Relaxed structures from a DFT study of these cases:
- interstitial H in Ni2Si (Pnma)
- off-center H on Si's site in Ni2Si (Pnma)
- off-center H on Ni's site in Ni2Si (Pnma)

They can include metastable forms and reference structures, such as a clean host or a free molecule. Learned potentials proposed many of the starting structures, and made any amorphous part.

A periodic cell (HNi127Si64), relaxed in r2SCAN:
192
Lattice="0 0 -14.0234 -9.8574 -7.398 -7.0117 -9.8574 7.398 7.0117" pbc="T T T"
Ni -10.701 -6.471 -17.948
Ni -9.014 -4.624 -17.112
Si -11.285 -4.621 -16.727
Si -6.339 -4.624 -16.727
Ni -12.537 -2.774 -16.09
Ni -7.593 -2.775 -16.092
Ni -10.068 -6.471 -15.466
Ni -15.01 -2.77 -15.471
Ni -10.065 -2.776 -15.469
Ni -5.116 -2.768 -15.469
Si -8.812 -4.622 -14.832
Si -13.758 -0.927 -14.827
Si -8.814 -0.928 -14.833
Si -3.871 -0.917 -14.813
Ni -11.484 -0.93 -14.451
Ni -11.488 -4.621 -14.447
Ni -6.537 -4.622 -14.445
Ni -16.443 -0.929 -14.444
Ni -6.542 -0.925 -14.446
Ni -1.585 -0.939 -14.431
Ni -13.175 -2.774 -13.606
Ni -8.22 -2.776 -13.61
Si -10.891 -6.468 -13.224
Si -15.81 -2.772 -13.226
Si -10.899 -2.776 -13.224
Si -5.947 -2.772 -13.223
Ni -9.645 -4.617 -12.589
Ni -14.584 -0.919 -12.579
Ni -9.643 -0.936 -12.592
Ni -4.715 -0.917 -12.575
Ni -12.114 -4.619 -11.966
Ni -7.177 -4.617 -11.965
Ni -17.043 -0.927 -11.956
Ni -12.115 -0.932 -11.97
Ni -7.176 -0.935 -11.966
Ni -2.258 -0.913 -11.958
Si -13.36 -2.774 -11.32
Si -8.429 -2.775 -11.327
Si -18.287 0.923 -11.329
Si -13.35 0.924 -11.317
Si -8.413 0.909 -11.329
Si -3.507 0.934 -11.313
Ni -10.689 0.896 -10.958
Ni -10.695 -6.459 -10.944
Ni -15.633 -2.774 -10.939
Ni -10.701 -2.774 -10.939
Ni -5.756 -2.775 -10.937
Ni -15.622 0.924 -10.938
Ni -5.781 0.927 -10.932
Ni -9.018 -4.62 -10.101
Ni -13.943 -0.925 -10.098
Ni -9.017 -0.93 -10.102
Ni -4.082 -0.922 -10.093
Ni -13.914 2.784 -10.092
Ni -9.004 2.754 -10.105
Ni -4.112 2.78 -10.094
Si -11.277 2.741 -9.77
Si -11.288 -4.622 -9.713
Si -6.355 -4.621 -9.714
Si -16.218 -0.925 -9.715
Si -11.29 -0.926 -9.713
Si -6.354 -0.93 -9.714
Si -1.44 -0.913 -9.702
Si -6.395 2.779 -9.713
Ni -12.531 -2.774 -9.071
Ni -7.603 -2.775 -9.076
Ni -17.457 0.93 -9.078
Ni -12.523 0.93 -9.068
Ni -7.603 0.907 -9.074
Ni -2.681 0.937 -9.069
Ni -12.46 4.635 -9.051
Ni -7.668 4.622 -9.018
Ni -10.067 -6.491 -8.463
Ni -14.995 -2.77 -8.456
Ni -10.066 -2.775 -8.459
Ni -5.141 -2.776 -8.451
Ni -14.991 0.92 -8.458
Ni -5.145 0.925 -8.453
Ni -10.066 0.958 -8.464
H -11.145 4.14 -8.3
Si -8.832 -4.63 -7.815
Si -13.743 -0.925 -7.813
Si -8.835 -0.915 -7.817
Si -3.9 -0.923 -7.807
Si -13.76 2.77 -7.802
Si -8.847 2.822 -7.824
Si -3.906 2.777 -7.813
Si -8.893 6.408 -7.82
Ni -11.476 -4.627 -7.429
Ni -6.558 -4.624 -7.428
Ni -16.409 -0.923 -7.433
Ni -11.468 -0.917 -7.431
Ni -6.557 -0.927 -7.428
Ni -1.624 -0.922 -7.423
Ni -11.447 2.824 -7.442
Ni -6.559 2.776 -7.429
Ni -13.157 -2.773 -6.59
Ni -8.24 -2.773 -6.598
Ni -18.092 0.926 -6.596
Ni -13.155 0.926 -6.591
Ni -8.239 0.936 -6.603
Ni -3.309 0.927 -6.587
Ni -13.161 4.629 -6.585
Ni -8.229 4.622 -6.568
Si -10.891 -6.473 -6.208
Si -15.829 -2.773 -6.209
Si -10.885 -2.773 -6.211
Si -5.965 -2.775 -6.205
Si -15.817 0.926 -6.208
Si -10.885 0.932 -6.213
Si -5.971 0.924 -6.207
Si -10.89 4.633 -6.124
Ni -9.646 -4.626 -5.566
Ni -14.579 -0.928 -5.57
Ni -9.645 -0.92 -5.566
Ni -4.717 -0.923 -5.558
Ni -14.571 2.773 -5.561
Ni -9.647 2.789 -5.588
Ni -4.724 2.771 -5.563
Ni -9.649 6.463 -5.576
Ni -17.043 -0.919 -4.96
Ni -12.11 2.767 -4.956
Ni -12.117 -4.616 -4.945
Ni -7.182 -4.625 -4.947
Ni -12.116 -0.93 -4.949
Ni -7.18 -0.924 -4.945
Ni -2.248 -0.927 -4.948
Ni -7.185 2.776 -4.946
Si -13.377 -2.773 -4.308
Si -8.425 -2.774 -4.312
Si -18.276 0.938 -4.314
Si -13.361 0.918 -4.307
Si -8.43 0.927 -4.318
Si -3.487 0.922 -4.298
Si -13.337 4.624 -4.296
Si -8.439 4.623 -4.294
Ni -15.661 -2.774 -3.916
Ni -10.696 -2.774 -3.928
Ni -5.758 -2.776 -3.924
Ni -15.635 0.922 -3.92
Ni -10.702 0.924 -3.929
Ni -5.761 0.924 -3.925
Ni -10.716 4.626 -3.873
Ni -13.967 -0.928 -3.085
Ni -9.014 -0.925 -3.089
Ni -4.058 -0.94 -3.074
Ni -13.938 2.77 -3.083
Ni -9.024 2.769 -3.087
Ni -4.086 2.776 -3.086
Ni -9.021 6.478 -3.084
Si -16.249 -0.93 -2.699
Si -11.286 -0.927 -2.708
Si -6.34 -0.925 -2.704
Si -1.406 -0.905 -2.709
Si -11.301 2.764 -2.697
Si -6.358 2.774 -2.704
Ni -17.462 0.939 -2.062
Ni -12.538 0.914 -2.06
Ni -7.599 0.921 -2.069
Ni -2.668 0.929 -2.051
Ni -7.606 4.622 -2.054
Ni -12.537 4.624 -2.039
Ni -15.005 0.919 -1.436
Ni -10.067 0.923 -1.449
Ni -5.131 0.921 -1.445
Ni -10.066 4.625 -1.429
Si -13.757 2.77 -0.797
Si -8.821 2.774 -0.802
Si -3.896 2.779 -0.801
Si -8.823 6.473 -0.799
Ni -11.479 2.773 -0.418
Ni -6.547 2.773 -0.423
Ni -18.109 0.907 0.405
Ni -13.163 0.921 0.421
Ni -8.235 0.923 0.412
Ni -3.31 0.94 0.43
Ni -13.164 4.623 0.426
Ni -8.246 4.623 0.434
Si -15.841 0.92 0.803
Si -10.887 0.917 0.789
Si -5.96 0.925 0.803
Si -10.886 4.624 0.807
Ni -14.578 2.767 1.449
Ni -4.725 2.784 1.448
Ni -9.652 2.768 1.452
Ni -9.65 6.478 1.457
Ni -12.109 2.773 2.048
Ni -7.187 2.769 2.049
Si -13.343 4.622 2.702
Si -8.411 4.622 2.732
Ni -10.675 4.626 3.103
Ni -9.002 6.487 3.925

A periodic cell (HNi127Si64), relaxed in r2SCAN:
192
Lattice="0 0 -14.0234 -9.8574 -7.398 -7.0117 -9.8574 7.398 7.0117" pbc="T T T"
Ni -10.701 -6.472 -17.948
Ni -9.014 -4.624 -17.111
Si -11.285 -4.621 -16.727
Si -6.337 -4.624 -16.728
Ni -12.537 -2.774 -16.091
Ni -7.591 -2.774 -16.092
Ni -10.066 -6.472 -15.469
Ni -15.011 -2.774 -15.468
Ni -10.064 -2.774 -15.469
Ni -5.106 -2.774 -15.471
Si -8.812 -4.622 -14.832
Si -13.758 -0.927 -14.826
Si -8.812 -0.926 -14.832
Si -3.869 -0.922 -14.814
Ni -11.484 -4.622 -14.448
Ni -6.539 -4.619 -14.448
Ni -16.44 -0.928 -14.443
Ni -11.484 -0.927 -14.448
Ni -6.539 -0.929 -14.448
Ni -1.591 -0.925 -14.434
Ni -13.173 -2.774 -13.606
Ni -8.218 -2.774 -13.611
Si -10.886 -6.469 -13.228
Si -15.818 -2.774 -13.228
Si -10.899 -2.774 -13.226
Si -5.946 -2.774 -13.225
Ni -9.642 -4.614 -12.592
Ni -14.584 -0.922 -12.582
Ni -9.642 -0.934 -12.592
Ni -4.709 -0.928 -12.581
Ni -12.115 -4.616 -11.967
Ni -7.172 -4.615 -11.969
Ni -17.045 -0.928 -11.957
Ni -12.115 -0.933 -11.967
Ni -7.172 -0.933 -11.969
Ni -2.257 -0.911 -11.961
Si -13.363 -2.774 -11.323
Si -8.423 -2.774 -11.328
Si -18.287 0.923 -11.328
Si -13.347 0.922 -11.316
Si -8.412 0.906 -11.329
Si -3.506 0.932 -11.313
Ni -10.688 -6.443 -10.951
Ni -10.688 0.895 -10.951
Ni -15.636 -2.774 -10.94
Ni -10.695 -2.774 -10.942
Ni -5.757 -2.774 -10.937
Ni -15.62 0.923 -10.938
Ni -5.779 0.926 -10.931
Ni -9.013 -4.617 -10.101
Ni -13.95 -0.93 -10.1
Ni -9.013 -0.931 -10.101
Ni -4.085 -0.923 -10.094
Ni -8.994 2.746 -10.103
Ni -13.911 2.778 -10.088
Ni -4.113 2.778 -10.093
Si -11.283 -4.615 -9.712
Si -6.355 -4.618 -9.713
Si -16.22 -0.924 -9.715
Si -11.283 -0.933 -9.712
Si -6.355 -0.93 -9.713
Si -1.439 -0.921 -9.71
Si -11.281 2.71 -9.722
Si -6.397 2.778 -9.712
H -10.911 4.624 -9.259
Ni -12.534 -2.774 -9.073
Ni -7.603 -2.774 -9.073
Ni -17.457 0.93 -9.079
Ni -12.533 0.898 -9.061
Ni -7.602 0.903 -9.069
Ni -2.679 0.932 -9.07
Ni -12.463 4.624 -9.045
Ni -7.668 4.624 -9.015
Ni -10.068 -6.49 -8.464
Ni -14.999 -2.774 -8.458
Ni -10.067 -2.774 -8.456
Ni -5.139 -2.774 -8.45
Ni -14.99 0.932 -8.457
Ni -10.068 0.942 -8.464
Ni -5.145 0.93 -8.448
Si -8.83 -4.629 -7.814
Si -13.757 -0.929 -7.812
Si -8.83 -0.919 -7.814
Si -3.898 -0.922 -7.808
Si -13.726 2.772 -7.802
Si -8.888 2.832 -7.82
Si -3.9 2.777 -7.814
Si -8.888 6.415 -7.82
Ni -11.478 -4.625 -7.428
Ni -6.555 -4.623 -7.427
Ni -16.406 -0.921 -7.434
Ni -11.478 -0.923 -7.428
Ni -6.555 -0.926 -7.427
Ni -1.622 -0.925 -7.425
Ni -11.449 2.775 -7.422
Ni -6.583 2.778 -7.432
Ni -13.162 -2.774 -6.59
Ni -8.237 -2.774 -6.595
Ni -18.091 0.926 -6.598
Ni -13.171 0.912 -6.581
Ni -8.25 0.941 -6.604
Ni -3.304 0.927 -6.589
Ni -13.123 4.624 -6.592
Ni -8.241 4.624 -6.569
Si -10.893 -6.47 -6.206
Si -15.83 -2.774 -6.209
Si -10.889 -2.774 -6.208
Si -5.962 -2.774 -6.203
Si -15.814 0.928 -6.209
Si -10.893 0.921 -6.206
Si -5.981 0.928 -6.208
Si -10.861 4.624 -6.202
Ni -9.646 -4.625 -5.566
Ni -14.583 -0.933 -5.562
Ni -9.646 -0.923 -5.566
Ni -4.716 -0.918 -5.56
Ni -14.567 2.778 -5.57
Ni -9.652 2.782 -5.574
Ni -4.727 2.771 -5.57
Ni -9.652 6.465 -5.574
Ni -17.043 -0.916 -4.965
Ni -12.117 -4.616 -4.943
Ni -7.181 -4.625 -4.945
Ni -12.117 -0.932 -4.943
Ni -7.181 -0.923 -4.945
Ni -2.245 -0.931 -4.94
Ni -12.115 2.761 -4.949
Ni -7.187 2.777 -4.945
Si -13.38 -2.774 -4.306
Si -8.424 -2.774 -4.31
Si -18.269 0.943 -4.317
Si -13.363 0.918 -4.301
Si -8.43 0.926 -4.316
Si -3.49 0.928 -4.305
Si -13.339 4.624 -4.305
Si -8.442 4.624 -4.293
Ni -15.665 -2.774 -3.914
Ni -10.695 -2.774 -3.926
Ni -5.759 -2.774 -3.922
Ni -15.637 0.923 -3.919
Ni -10.701 0.924 -3.925
Ni -5.763 0.926 -3.927
Ni -10.721 4.624 -3.91
Ni -13.97 -0.928 -3.081
Ni -9.014 -0.925 -3.088
Ni -4.053 -0.929 -3.076
Ni -13.942 2.773 -3.082
Ni -9.022 2.77 -3.084
Ni -4.093 2.779 -3.089
Ni -9.022 6.477 -3.084
Si -16.255 -0.928 -2.7
Si -11.285 -0.927 -2.704
Si -6.337 -0.924 -2.704
Si -1.424 -0.861 -2.711
Si -11.296 2.77 -2.698
Si -6.363 2.773 -2.704
Ni -17.459 0.946 -2.058
Ni -12.536 0.918 -2.059
Ni -7.599 0.919 -2.067
Ni -7.607 4.624 -2.052
Ni -2.676 0.951 -2.05
Ni -12.536 4.624 -2.047
Ni -15.003 0.919 -1.436
Ni -10.066 0.923 -1.446
Ni -5.133 0.918 -1.445
Ni -10.07 4.624 -1.438
Si -13.755 2.771 -0.797
Si -8.825 2.775 -0.798
Si -3.9 2.778 -0.801
Si -8.825 6.472 -0.798
Ni -11.48 2.774 -0.413
Ni -6.548 2.771 -0.423
Ni -18.107 0.909 0.407
Ni -13.161 0.922 0.423
Ni -8.234 0.924 0.413
Ni -3.313 0.938 0.431
Ni -13.162 4.624 0.427
Ni -8.246 4.624 0.433
Si -15.838 0.921 0.803
Si -10.886 0.921 0.795
Si -5.957 0.922 0.803
Si -10.886 4.624 0.814
Ni -4.726 2.783 1.449
Ni -14.573 2.768 1.452
Ni -9.651 2.774 1.459
Ni -9.651 6.473 1.459
Ni -7.186 2.766 2.047
Ni -12.102 2.78 2.072
Si -13.352 4.624 2.705
Si -8.398 4.624 2.735
Ni -10.665 4.624 3.145
Ni -8.994 6.502 3.921

A periodic cell (HNi127Si64), relaxed in r2SCAN:
192
Lattice="0 0 -14.0234 -9.8574 -7.398 -7.0117 -9.8574 7.398 7.0117" pbc="T T T"
Ni -10.701 -6.473 -17.95
Ni -9.015 -4.626 -17.113
Si -11.288 -4.623 -16.728
Si -6.357 -4.626 -16.726
Ni -12.532 -2.772 -16.089
Ni -7.602 -2.775 -16.085
Ni -10.069 -6.473 -15.47
Ni -14.996 -2.771 -15.465
Ni -10.067 -2.775 -15.471
Ni -5.131 -2.771 -15.463
Si -8.822 -4.623 -14.83
Si -13.749 -0.925 -14.827
Si -8.826 -0.924 -14.827
Si -3.858 -0.929 -14.827
Ni -11.479 -4.625 -14.444
Ni -6.552 -4.619 -14.445
Ni -16.438 -0.928 -14.445
Ni -11.476 -0.923 -14.443
Ni -6.555 -0.925 -14.445
Ni -1.577 -0.948 -14.44
Ni -13.166 -2.773 -13.605
Ni -8.233 -2.773 -13.606
Si -10.885 -6.475 -13.22
Si -15.812 -2.773 -13.227
Si -10.892 -2.774 -13.223
Si -5.961 -2.771 -13.223
Ni -9.644 -4.62 -12.584
Ni -14.58 -0.92 -12.584
Ni -9.646 -0.926 -12.579
Ni -4.71 -0.932 -12.591
Ni -12.112 -4.622 -11.967
Ni -7.174 -4.612 -11.965
Ni -17.043 -0.932 -11.96
Ni -12.112 -0.927 -11.963
Ni -7.176 -0.927 -11.963
Ni -2.256 -0.911 -11.968
Si -13.356 -2.776 -11.321
Si -8.427 -2.772 -11.322
Si -18.287 0.921 -11.331
Si -13.348 0.924 -11.318
Si -8.429 0.913 -11.328
Si -3.502 0.929 -11.318
Ni -10.698 -6.467 -10.94
Ni -15.628 -2.777 -10.942
Ni -10.7 -2.776 -10.938
Ni -5.756 -2.769 -10.937
Ni -15.625 0.922 -10.94
Ni -10.701 0.929 -10.931
Ni -5.772 0.927 -10.931
Ni -9.021 -4.617 -10.098
Ni -13.95 -0.931 -10.103
Ni -9.015 -0.926 -10.098
Ni -4.085 -0.924 -10.099
Ni -13.936 2.772 -10.094
Ni -9.004 2.786 -10.078
Ni -4.095 2.777 -10.095
Si -11.291 -4.625 -9.714
Si -6.351 -4.614 -9.713
Si -16.219 -0.926 -9.718
Si -11.28 -0.928 -9.713
Si -6.358 -0.924 -9.712
Si -1.439 -0.923 -9.712
Si -11.355 2.746 -9.712
Si -6.37 2.782 -9.706
H -9.87 4.013 -9.594
Ni -12.532 -2.774 -9.072
Ni -7.602 -2.772 -9.073
Ni -17.461 0.923 -9.079
Ni -12.543 0.89 -9.058
Ni -7.607 0.924 -9.08
Ni -2.677 0.927 -9.07
Ni -12.508 4.635 -9.074
Ni -7.635 4.634 -9.022
Ni -10.065 -6.489 -8.463
Ni -14.998 -2.779 -8.459
Ni -10.067 -2.775 -8.456
Ni -14.997 0.935 -8.458
Ni -10.073 0.949 -8.454
Ni -5.143 0.928 -8.452
Ni -5.138 -2.773 -8.45
Si -8.828 -4.629 -7.813
Si -13.762 -0.929 -7.813
Si -8.832 -0.918 -7.815
Si -3.894 -0.924 -7.812
Si -13.73 2.781 -7.813
Si -8.858 2.796 -7.785
Si -3.896 2.776 -7.813
Si -8.89 6.412 -7.823
Ni -11.478 -4.628 -7.43
Ni -6.553 -4.622 -7.429
Ni -16.402 -0.922 -7.438
Ni -11.482 -0.925 -7.43
Ni -6.553 -0.926 -7.429
Ni -1.619 -0.926 -7.423
Ni -11.458 2.783 -7.426
Ni -6.565 2.776 -7.427
Ni -13.163 -2.776 -6.591
Ni -8.239 -2.773 -6.595
Ni -18.093 0.926 -6.6
Ni -13.179 0.918 -6.586
Ni -8.231 0.922 -6.592
Ni -3.303 0.925 -6.589
Ni -13.118 4.624 -6.598
Ni -8.237 4.618 -6.579
Si -10.891 -6.477 -6.211
Si -15.823 -2.773 -6.209
Si -10.89 -2.776 -6.21
Si -5.963 -2.775 -6.204
Si -15.812 0.931 -6.211
Si -10.904 0.921 -6.207
Si -5.964 0.925 -6.207
Si -10.849 4.616 -6.216
Ni -9.647 -4.628 -5.568
Ni -14.578 -0.931 -5.563
Ni -9.649 -0.923 -5.566
Ni -4.714 -0.924 -5.563
Ni -14.569 2.786 -5.575
Ni -9.651 2.773 -5.572
Ni -4.72 2.772 -5.567
Ni -9.648 6.461 -5.575
Ni -7.184 -4.627 -4.951
Ni -17.03 -0.892 -4.971
Ni -12.115 2.761 -4.953
Ni -12.115 -4.619 -4.948
Ni -12.116 -0.93 -4.945
Ni -7.18 -0.925 -4.948
Ni -2.241 -0.947 -4.932
Ni -7.184 2.775 -4.943
Si -13.372 -2.773 -4.307
Si -8.425 -2.775 -4.31
Si -13.359 0.921 -4.304
Si -8.428 0.925 -4.31
Si -3.482 0.919 -4.304
Si -18.279 0.95 -4.32
Si -13.339 4.625 -4.312
Si -8.444 4.621 -4.3
Ni -15.658 -2.768 -3.915
Ni -10.696 -2.775 -3.927
Ni -5.775 -2.775 -3.921
Ni -15.629 0.932 -3.921
Ni -10.699 0.923 -3.926
Ni -5.761 0.925 -3.924
Ni -10.724 4.623 -3.918
Ni -13.964 -0.926 -3.083
Ni -9.013 -0.925 -3.087
Ni -4.087 -0.924 -3.081
Ni -13.94 2.776 -3.085
Ni -9.024 2.771 -3.087
Ni -4.082 2.772 -3.087
Ni -9.024 6.475 -3.089
Si -16.246 -0.919 -2.702
Si -11.286 -0.926 -2.704
Si -6.356 -0.924 -2.701
Si -1.397 -0.914 -2.685
Si -11.297 2.772 -2.701
Si -6.354 2.772 -2.7
Ni -12.535 0.92 -2.059
Ni -7.602 0.926 -2.063
Ni -2.67 0.924 -2.054
Ni -17.456 0.952 -2.061
Ni -7.605 4.621 -2.065
Ni -12.536 4.624 -2.049
Ni -15 0.919 -1.437
Ni -10.069 0.926 -1.447
Ni -5.135 0.917 -1.439
Ni -10.07 4.624 -1.444
Si -13.753 2.772 -0.799
Si -8.826 2.774 -0.804
Si -3.897 2.773 -0.801
Si -8.824 6.474 -0.806
Ni -11.477 2.774 -0.415
Ni -6.551 2.771 -0.417
Ni -18.107 0.906 0.405
Ni -13.158 0.924 0.422
Ni -8.237 0.926 0.416
Ni -3.31 0.93 0.425
Ni -13.16 4.623 0.429
Ni -8.236 4.625 0.409
Si -15.838 0.92 0.801
Si -10.885 0.927 0.806
Si -5.96 0.921 0.806
Si -10.885 4.622 0.811
Ni -14.576 2.767 1.447
Ni -9.645 2.78 1.455
Ni -4.726 2.781 1.45
Ni -9.643 6.465 1.455
Ni -12.106 2.791 2.066
Ni -7.188 2.765 2.067
Si -13.367 4.625 2.712
Si -8.364 4.647 2.691
Ni -10.652 4.631 3.148
Ni -8.974 6.503 3.914

A periodic cell (HNi127Si64), relaxed in r2SCAN:
192
Lattice="0 0 -14.0234 -9.8574 -7.398 -7.0117 -9.8574 7.398 7.0117" pbc="T T T"
Ni -10.701 -6.475 -17.951
Ni -9.014 -4.624 -17.106
Si -11.29 -4.623 -16.73
Si -6.36 -4.628 -16.722
Ni -12.538 -2.775 -16.091
Ni -7.601 -2.773 -16.08
Ni -10.069 -6.471 -15.472
Ni -15.006 -2.778 -15.465
Ni -10.067 -2.775 -15.471
Ni -5.135 -2.776 -15.465
Si -8.828 -4.625 -14.821
Si -13.757 -0.932 -14.833
Si -8.819 -0.929 -14.827
Si -3.885 -0.926 -14.827
Ni -11.48 -4.618 -14.446
Ni -6.558 -4.626 -14.441
Ni -16.424 -0.928 -14.442
Ni -11.483 -0.931 -14.449
Ni -6.547 -0.927 -14.439
Ni -1.599 -0.935 -14.443
Ni -13.164 -2.774 -13.604
Ni -8.236 -2.775 -13.601
Si -10.888 -6.463 -13.223
Si -15.834 -2.776 -13.216
Si -10.891 -2.773 -13.22
Si -5.962 -2.777 -13.219
Ni -9.65 -4.619 -12.571
Ni -14.581 -0.932 -12.579
Ni -9.647 -0.924 -12.579
Ni -4.716 -0.927 -12.579
Ni -12.114 -4.618 -11.964
Ni -7.183 -4.618 -11.958
Ni -17.039 -0.924 -11.956
Ni -12.114 -0.92 -11.969
Ni -7.179 -0.932 -11.955
Ni -2.253 -0.921 -11.972
Si -13.358 -2.769 -11.319
Si -8.434 -2.772 -11.317
Si -18.284 0.925 -11.316
Si -13.348 0.931 -11.325
Si -8.428 0.913 -11.319
Si -3.497 0.925 -11.32
Ni -10.709 -6.472 -10.926
Ni -15.631 -2.772 -10.927
Ni -10.708 -2.768 -10.933
Ni -5.753 -2.776 -10.935
Ni -15.623 0.923 -10.933
Ni -10.711 0.945 -10.939
Ni -5.768 0.923 -10.935
Ni -9.022 -4.616 -10.091
Ni -13.939 -0.915 -10.098
Ni -9.025 -0.926 -10.095
Ni -4.073 -0.928 -10.098
Ni -13.947 2.776 -10.106
Ni -9.001 2.75 -10.093
Ni -4.092 2.772 -10.098
Si -11.267 2.865 -9.807
Si -11.297 -4.621 -9.714
Si -6.346 -4.619 -9.712
Si -16.214 -0.925 -9.705
Si -11.301 -0.91 -9.721
Si -6.342 -0.93 -9.712
Si -1.436 -0.928 -9.718
Si -6.365 2.77 -9.712
Ni -12.534 -2.766 -9.069
Ni -7.596 -2.772 -9.074
Ni -17.462 0.923 -9.065
Ni -7.59 0.904 -9.064
Ni -2.672 0.924 -9.07
Ni -12.516 0.961 -9.078
Ni -12.546 4.629 -9.093
Ni -7.615 4.62 -9.07
Ni -10.097 4.635 -8.608
Ni -10.061 -6.463 -8.458
Ni -10.065 -2.772 -8.457
Ni -10.056 0.914 -8.471
Ni -15.002 -2.77 -8.437
Ni -5.125 -2.773 -8.443
Ni -14.994 0.925 -8.446
Ni -5.133 0.921 -8.449
Si -8.821 -4.62 -7.808
Si -13.746 -0.921 -7.816
Si -8.82 -0.925 -7.812
Si -3.872 -0.928 -7.81
Si -13.731 2.776 -7.821
Si -8.85 2.785 -7.82
Si -3.897 2.775 -7.814
Si -8.846 6.465 -7.81
Ni -11.439 2.791 -7.475
Ni -11.479 -4.62 -7.43
Ni -6.548 -4.621 -7.43
Ni -16.437 -0.928 -7.423
Ni -11.476 -0.923 -7.436
Ni -6.549 -0.927 -7.429
Ni -1.595 -0.933 -7.423
Ni -6.568 2.774 -7.43
Ni -13.162 -2.771 -6.589
Ni -8.235 -2.772 -6.59
Ni -18.123 0.912 -6.585
Ni -13.15 0.928 -6.6
Ni -8.24 0.93 -6.596
Ni -3.301 0.927 -6.589
Ni -13.146 4.622 -6.594
Ni -8.255 4.623 -6.598
Si -10.887 -6.472 -6.212
Si -15.863 -2.774 -6.196
Si -10.891 -2.772 -6.211
Si -5.963 -2.774 -6.204
Si -15.842 0.922 -6.207
Si -10.882 0.932 -6.228
Si -5.966 0.927 -6.207
Si -10.861 4.619 -6.236
Ni -9.648 -4.622 -5.563
Ni -14.589 -0.926 -5.578
Ni -9.648 -0.921 -5.567
Ni -4.714 -0.925 -5.574
Ni -14.575 2.767 -5.578
Ni -9.645 2.775 -5.566
Ni -4.723 2.779 -5.567
Ni -9.647 6.471 -5.561
Ni -12.116 -4.622 -4.951
Ni -12.117 -0.928 -4.956
Ni -12.109 2.767 -4.978
Ni -7.183 -4.629 -4.949
Ni -17.06 -0.934 -4.939
Ni -7.181 -0.921 -4.948
Ni -2.261 -0.933 -4.938
Ni -7.181 2.774 -4.944
Si -13.368 -2.774 -4.311
Si -8.423 -2.774 -4.306
Si -18.28 0.938 -4.296
Si -13.36 0.922 -4.319
Si -8.426 0.924 -4.309
Si -3.497 0.936 -4.304
Si -13.339 4.62 -4.311
Si -8.423 4.623 -4.302
Ni -15.638 -2.777 -3.921
Ni -10.698 -2.775 -3.929
Ni -5.785 -2.775 -3.92
Ni -15.634 0.923 -3.927
Ni -10.702 0.922 -3.937
Ni -5.765 0.927 -3.922
Ni -10.708 4.622 -3.941
Ni -13.955 -0.925 -3.093
Ni -9.016 -0.925 -3.087
Ni -4.078 -0.925 -3.094
Ni -13.935 2.771 -3.093
Ni -9.016 2.772 -3.086
Ni -4.085 2.78 -3.082
Ni -9.016 6.472 -3.088
Si -1.422 -0.957 -2.706
Si -16.227 -0.923 -2.7
Si -11.29 -0.927 -2.711
Si -6.352 -0.923 -2.699
Si -11.295 2.768 -2.721
Si -6.359 2.777 -2.694
Ni -12.532 0.918 -2.07
Ni -7.601 0.923 -2.062
Ni -2.668 0.918 -2.054
Ni -12.527 4.618 -2.054
Ni -17.448 0.95 -2.042
Ni -7.609 4.623 -2.041
Ni -10.065 0.912 -1.452
Ni -10.071 4.61 -1.477
Ni -14.995 0.921 -1.445
Ni -5.136 0.925 -1.441
Si -13.744 2.771 -0.802
Si -8.838 2.766 -0.797
Si -3.895 2.777 -0.798
Si -8.848 6.463 -0.804
Ni -11.47 2.748 -0.431
Ni -6.568 2.775 -0.412
Ni -18.099 0.922 0.421
Ni -13.173 0.913 0.411
Ni -8.233 0.917 0.419
Ni -3.304 0.924 0.42
Ni -13.12 4.618 0.434
Ni -8.3 4.618 0.451
Si -15.823 0.921 0.802
Si -10.899 0.915 0.803
Si -5.962 0.925 0.805
Si -10.847 4.579 0.783
Ni -14.577 2.771 1.436
Ni -4.727 2.783 1.442
Ni -9.66 2.764 1.474
Ni -9.669 6.458 1.493
Ni -12.112 2.791 2.044
Ni -7.194 2.771 2.067
H -10.778 5.637 2.356
Si -13.386 4.615 2.698
Si -8.484 4.61 2.751
Ni -8.99 6.501 3.943
